Relaxed surfaces of LaInO (P4/nmm)

Miller indices refer to the conventional cell with roughly a = 4.2 Å, c = 8.1 Å. A slab's termination, or an adsorbate's site, needn't be the most stable one. Unless it was free, the lattice is the bulk crystal's, which may come from another functional.

A (001) slab (8 In, 8 La and 8 O atoms), relaxed in r2SCAN with the first 10 atoms held:
24
Lattice="5.9738 0 0 0 5.9738 0 0 0 29.2844" pbc="T T F"
O 0 1.493 11.987
O 2.987 1.493 11.987
O 0 4.48 11.987
O 2.987 4.48 11.987
La 4.48 0 13.129
La 1.493 2.987 13.129
In 0 1.493 16.155
In 2.987 1.493 16.155
In 0 4.48 16.155
In 2.987 4.48 16.155
In 5.542 1.061 7.881
In 2.555 1.926 7.881
In 0.432 4.048 7.881
In 3.419 4.912 7.881
La 1.493 0 10.839
La 4.48 2.987 10.839
La 1.493 0 19.061
La 4.48 2.987 19.061
O 0 1.493 20.306
O 2.987 1.493 20.306
O 0 4.48 20.306
O 2.987 4.48 20.306
La 4.48 0 21.337
La 1.493 2.987 21.337

A (113) slab (12 In, 12 La and 12 O atoms), relaxed in r2SCAN:
36
Lattice="5.9738 0 0 2.9869 12.2379 0 0 0 27.8459" pbc="T T F"
La 2.986 7.362 8.765
O 1.647 5.589 8.923
O 4.352 5.607 8.935
La 3.025 3.759 9.134
In 5.911 9.268 9.308
In 6.484 12.118 9.457
In 3.176 10.706 10.168
La 5.996 5.464 10.564
O 1.531 3.497 10.888
O 4.501 3.528 10.915
La 5.991 1.686 11.183
In 4.431 8.483 11.895
In 7.457 8.566 11.856
La 3.007 3.21 12.796
O 4.507 1.349 12.99
O 1.497 1.352 12.989
La 5.972 11.675 13.012
In 7.462 6.311 13.894
In 4.486 6.345 13.952
La 5.976 0.981 14.834
O 4.477 11.304 14.856
O 7.44 11.307 14.856
La 2.967 9.446 15.05
In 4.491 4.09 15.99
In 1.543 4.173 15.951
La 5.957 10.97 16.662
O 7.447 9.128 16.93
O 4.443 9.159 16.958
La 5.952 7.192 17.281
In 2.798 1.95 17.678
In 5.464 0.538 18.389
In 6.036 3.388 18.538
La 2.949 8.897 18.712
O 7.596 7.049 18.911
O 4.327 7.067 18.923
La 2.988 5.294 19.081

A (101) slab (8 In, 8 La and 8 O atoms), relaxed in r2SCAN:
24
Lattice="4.2241 0 0 0 9.3442 0 0 0 28.8276" pbc="T T F"
O 3.168 7.053 7.988
In 1.056 2.428 8.449
La 1.056 7.968 8.391
La 3.168 5.087 9.224
In 3.168 1.055 9.748
O 1.056 6.09 9.759
In 1.056 0.399 11.643
O 3.168 5.091 11.601
La 1.056 6.098 12.152
La 3.168 3.089 12.939
In 3.168 8.775 13.44
O 1.056 4.102 13.488
O 3.168 3.129 15.34
In 1.056 7.8 15.388
La 1.056 4.142 15.888
La 3.168 1.133 16.676
O 1.056 2.14 17.226
In 3.168 6.832 17.184
O 3.168 1.141 19.069
In 1.056 6.176 19.079
La 1.056 2.144 19.603
In 3.168 4.803 20.379
La 3.168 8.607 20.437
O 1.056 0.178 20.84

A (201) slab (24 In, 24 La and 24 O atoms), relaxed in r2SCAN with the first 28 atoms held:
72
Lattice="8.4483 0 0 0 17.1967 0 0 0 27.9242" pbc="T T F"
In 1.056 2.224 11.915
In 5.28 2.224 11.915
In 3.168 10.822 11.915
In 7.392 10.822 11.915
La 3.168 5.157 12.658
La 7.392 5.157 12.658
O 1.056 6.264 12.938
O 5.28 6.264 12.938
O 3.168 14.862 12.938
O 7.392 14.862 12.938
La 1.056 15.969 13.219
La 5.28 15.969 13.219
In 3.168 1.705 13.962
In 7.392 1.705 13.962
In 1.056 10.304 13.962
In 5.28 10.304 13.962
La 3.168 13.236 14.705
La 7.392 13.236 14.705
O 3.168 5.745 14.986
O 7.392 5.745 14.986
O 1.056 14.343 14.986
O 5.28 14.343 14.986
La 1.056 6.852 15.266
La 5.28 6.852 15.266
In 1.056 1.186 16.009
In 5.28 1.186 16.009
In 3.168 9.785 16.009
In 7.392 9.785 16.009
La 3.172 6.531 8.611
La 7.392 6.123 8.751
O 0.97 7.108 8.945
O 5.373 7.12 8.946
In 3.172 10.14 8.978
O 7.39 16.141 9.046
O 3.167 16.169 9.062
La 1.045 17.065 9.243
In 1.744 3.472 9.288
In 4.663 3.499 9.296
La 5.289 17.077 9.262
In 7.413 2.753 9.622
In 0.897 11.641 9.885
In 5.437 11.649 9.903
La 3.169 14.343 10.582
La 7.391 14.364 10.591
O 7.394 6.802 10.937
O 3.17 6.855 10.891
O 1.071 15.444 10.903
O 5.265 15.433 10.901
La 1.049 7.931 11.157
La 5.291 7.933 11.158
La 3.158 4.075 16.766
La 7.4 4.077 16.768
O 1.055 5.206 16.987
O 5.278 5.153 17.033
O 3.183 13.773 17.023
O 7.377 13.762 17.021
La 1.058 14.841 17.333
La 5.28 14.863 17.342
In 3.012 0.36 18.021
In 7.552 0.368 18.039
In 1.035 9.256 18.302
In 3.785 8.51 18.628
In 6.704 8.537 18.636
La 3.159 12.129 18.662
La 7.403 12.141 18.682
In 5.276 1.868 18.946
O 5.281 13.037 18.862
O 1.058 13.064 18.878
O 3.075 4.888 18.978
O 7.478 4.9 18.979
La 1.056 5.885 19.174
La 5.276 5.477 19.313
